Relaxed structures: Fd-3m Lu2Sn2O7(110) on Ama2 Sr2SnS4(100)

1 cell of Lu2Sn2O7(110) on 2 of Sr2SnS4(100), with [1-10] along [001]; the film is strained by +0.9% and +0.5% in the plane and −0.3% along its normal. The learned potential PET-MAD placed the film on the substrate, for up to three pairs of terminations. DFT then relaxed up to 6 Å on each side of the interface, with the rest of the substrate held and the rest of the film rigid, and the same atoms of each slab alone.

The interface (20 Lu, 70 O, 32 S, 28 Sn and 16 Sr atoms), relaxed in r2SCAN+rVV10:
166
Lattice="4.1895 5.9473 0 -8.4424 5.9473 0 0 0 51.2" pbc="T T F"
Sr -4.183 11.736 6.792
S 1.395 6.453 6.969
S -5.47 6.173 7.082
S -2.026 7.355 8.626
Sn -4.41 7.521 8.765
S 0.215 1.629 8.91
Sn -2.212 1.814 8.886
S -2.569 4.146 8.859
S -4.806 9.914 8.895
Sr 0.517 4.479 9.038
Sr -5.493 4.103 9.293
S -5.092 6.593 10.9
S 1.192 6.664 10.893
Sr -2.135 6.019 11.329
Sr 0.012 0.019 11.364
S -0.506 3.337 11.925
S -2.632 9.284 11.925
Sr -2.451 2.074 13.875
Sn -5.993 4.462 13.875
Sn 0.323 4.461 13.875
S -3.642 4.895 13.875
S 2.674 4.895 13.875
S -7.079 6.631 13.875
S -0.763 6.631 13.875
Sr -4.577 8.021 13.875
S -0.506 3.337 15.825
S -2.632 9.284 15.825
Sr -2.129 5.944 16.374
Sr 4.187 5.943 16.374
S -5.13 6.594 16.922
S 1.186 6.594 16.922
S 0.185 1.514 18.872
Sn -2.224 1.807 18.872
S -2.607 4.166 18.872
Sr -5.664 4.338 18.872
Sr 0.652 4.338 18.872
S -1.941 7.461 18.872
Sn -4.35 7.754 18.872
S -4.733 10.113 18.872
S -5.209 6.576 20.835
S 1.282 6.592 20.836
Sr -8.225 5.88 21.441
Sr -2.228 6.012 21.385
S -0.564 3.759 21.62
S -2.701 8.927 21.922
Sr -2.328 1.817 23.627
S 0.534 2.072 23.82
Sn 0.237 4.521 23.829
S 2.654 4.896 23.753
Sr -4.937 7.982 23.774
S -3.37 4.444 23.941
Sn -1.45 9.56 23.864
S -0.856 6.719 24.041
S -6.622 5.708 24.054
O 0.043 4.214 25.997
S -2.698 8.811 26.023
O -1.62 1.319 26.127
Sn 0.416 2.043 26.191
Lu 2.96 4.994 26.438
Sr -2.447 5.772 26.392
O -5.977 8.595 26.418
O -7.841 6.036 26.815
O -4.944 5.899 27.418
Sn -6.63 4.814 27.835
O -0.399 6.942 27.862
Sn -4.695 7.872 27.855
Lu -2.452 1.759 28.069
O 0.028 2.466 28.094
O -2.281 3.997 28.107
O 1.869 5.467 28.177
O -4.325 9.86 28.155
Lu -0.152 4.697 28.273
O -3.186 7.027 28.986
O -1.324 9.771 29.216
Sn -1.342 7.721 29.531
O -7.385 5.649 29.627
O -5.63 8.164 29.62
Sn 0.823 1.732 29.801
Lu -3.36 4.683 29.784
Lu 2.956 4.799 29.876
O -1.14 1.206 30.078
O -1.204 5.729 30.088
O 0.578 8.277 30.051
O 0.706 3.765 30.164
O -2.163 8.274 31.431
Sn -2.402 1.79 31.586
O -2.115 3.819 31.582
Lu -6.601 4.769 31.593
Sn -0.293 4.782 31.616
O -4.498 5.523 31.568
O 1.527 5.719 31.64
O -6.877 7.181 31.626
Lu -4.57 7.746 31.672
O -4.497 9.954 31.661
O -1.213 1.27 33.146
O 0.614 3.834 33.147
O -1.236 5.721 33.143
O 0.591 8.286 33.146
Sn 0.753 1.803 33.381
Lu -3.469 4.777 33.381
Lu 2.847 4.775 33.38
Sn -1.373 7.751 33.382
O -7.554 5.72 33.619
O -3.338 7.219 33.619
O -5.724 8.287 33.617
O -1.512 9.782 33.616
Lu -2.403 1.801 35.185
O -0.011 2.318 35.187
O -2.409 4.034 35.186
Sn -6.627 4.776 35.187
Lu -0.312 4.775 35.186
O 1.79 5.52 35.187
O -4.825 5.737 35.186
O -0.61 7.233 35.186
Sn -4.533 7.75 35.187
O -4.236 9.761 35.19
O -7.552 5.721 36.753
O -3.34 7.218 36.757
O -5.725 8.286 36.756
O -1.513 9.782 36.757
Sn 0.753 1.804 36.992
Lu -3.469 4.775 36.99
Lu 2.847 4.777 36.992
Sn -1.374 7.75 36.991
O -1.212 1.272 37.229
O 0.614 3.835 37.227
O -1.238 5.72 37.229
O 0.592 8.287 37.228
O 1.48 5.74 38.747
O -4.502 9.952 38.742
Sn -2.42 1.834 38.783
O -2.129 3.833 38.766
Lu -6.574 4.712 38.819
Sn -0.344 4.779 38.778
O -6.871 7.173 38.801
Lu -4.46 7.719 38.811
O -4.508 5.507 38.853
O -2.1 8.265 38.898
O -1.165 1.234 40.26
O 0.644 3.801 40.257
O -1.232 5.73 40.329
O 0.578 8.301 40.333
Lu 2.754 4.841 40.371
Sn 0.796 1.772 40.564
Lu -3.425 4.748 40.781
Sn -1.301 7.7 40.848
O -7.58 5.642 40.874
O -5.667 8.357 40.872
O -3.273 7.186 41.094
O -1.483 9.732 41.091
O 0.009 2.33 42.297
O -2.245 3.915 42.31
O 1.997 5.377 42.269
Lu -2.357 1.764 42.362
Lu -0.258 4.747 42.364
Sn -6.644 4.89 42.505
O -0.316 7.005 42.521
Sn -4.644 7.731 42.504
O -4.835 5.741 42.572
O -3.88 9.517 42.999
Lu 2.825 4.799 44.049
O -7.564 5.854 44.023
O -5.862 8.27 44.024
Sn 0.541 1.956 44.163
O -1.357 1.177 44.357
O 0.635 4.006 44.357

The strained slab of Fd-3m Lu2Sn2O7(110) alone (20 Lu, 70 O and 20 Sn atoms), relaxed in r2SCAN+rVV10:
110
Lattice="4.1895 5.9473 0 -8.4424 5.9473 0 0 0 32" pbc="T T F"
O -1.367 1.147 6.919
O 0.655 4.017 6.919
Sn 0.539 1.951 7.066
Lu 2.84 4.779 7.212
O -7.579 5.85 7.233
O -5.865 8.281 7.232
O -3.899 9.526 8.233
Sn -6.645 4.878 8.734
O -4.845 5.742 8.674
O -0.262 6.965 8.721
Sn -4.636 7.729 8.734
Lu -2.332 1.74 8.887
O 0.02 2.317 8.927
Lu -0.228 4.726 8.887
O -2.205 3.885 8.956
O 2.015 5.36 8.973
O -3.251 7.156 10.103
O -1.454 9.717 10.111
Lu -3.412 4.737 10.435
O -7.578 5.617 10.364
Sn -1.286 7.687 10.367
O -5.646 8.358 10.364
Sn 0.808 1.761 10.655
O -1.157 1.217 10.938
O 0.658 3.793 10.942
Lu 2.769 4.828 10.851
O -1.232 5.714 10.876
O 0.589 8.303 10.873
O -2.118 8.272 12.298
Sn -2.41 1.825 12.413
O -2.126 3.828 12.445
Lu -6.568 4.704 12.405
Sn -0.335 4.769 12.417
O -4.502 5.503 12.358
O -6.843 7.15 12.401
Lu -4.451 7.716 12.415
O 1.505 5.719 12.45
O -4.489 9.941 12.475
O -1.205 1.261 13.96
O 0.622 3.825 13.96
O -1.228 5.712 13.957
O 0.599 8.277 13.959
Sn 0.761 1.794 14.195
Lu -3.461 4.768 14.195
Lu 2.855 4.766 14.194
Sn -1.366 7.742 14.196
O -7.546 5.711 14.433
O -3.33 7.21 14.433
O -5.716 8.278 14.431
O -1.504 9.773 14.43
Lu -2.395 1.792 15.999
O -0.003 2.309 16.001
O -2.401 4.025 16
Sn -6.619 4.767 16
Lu -0.304 4.766 16
O 1.798 5.511 16.001
O -4.817 5.728 16
O -0.602 7.224 16
Sn -4.525 7.741 16.001
O -4.228 9.752 16.003
O -7.544 5.712 17.567
O -3.332 7.209 17.57
O -5.717 8.277 17.57
O -1.505 9.773 17.571
Sn 0.761 1.795 17.806
Lu -3.461 4.766 17.804
Lu 2.855 4.768 17.805
Sn -1.366 7.741 17.805
O -1.204 1.263 18.043
O 0.622 3.826 18.041
O -1.23 5.711 18.043
O 0.6 8.278 18.042
Sn -2.412 1.825 19.597
O -2.121 3.824 19.579
Lu -6.566 4.703 19.633
Sn -0.336 4.77 19.592
O 1.488 5.731 19.56
O -6.863 7.164 19.615
Lu -4.452 7.71 19.625
O -4.494 9.943 19.556
O -4.5 5.498 19.667
O -2.092 8.256 19.712
O -1.157 1.225 21.074
O 0.652 3.792 21.071
O -1.224 5.721 21.143
O 0.586 8.292 21.147
Lu 2.762 4.832 21.185
Sn 0.804 1.763 21.378
Lu -3.417 4.739 21.594
O -7.572 5.633 21.688
Sn -1.293 7.691 21.662
O -5.659 8.348 21.686
O -3.265 7.177 21.908
O -1.475 9.723 21.904
O 0.017 2.321 23.111
O -2.237 3.906 23.124
O 2.005 5.368 23.082
Lu -2.349 1.755 23.176
Lu -0.249 4.738 23.177
Sn -6.636 4.881 23.319
O -0.308 6.997 23.335
Sn -4.636 7.722 23.318
O -4.827 5.732 23.386
O -3.872 9.508 23.813
O -7.556 5.845 24.837
O -5.854 8.261 24.838
Lu 2.833 4.79 24.863
Sn 0.549 1.947 24.977
O -1.349 1.168 25.171
O 0.643 3.997 25.171
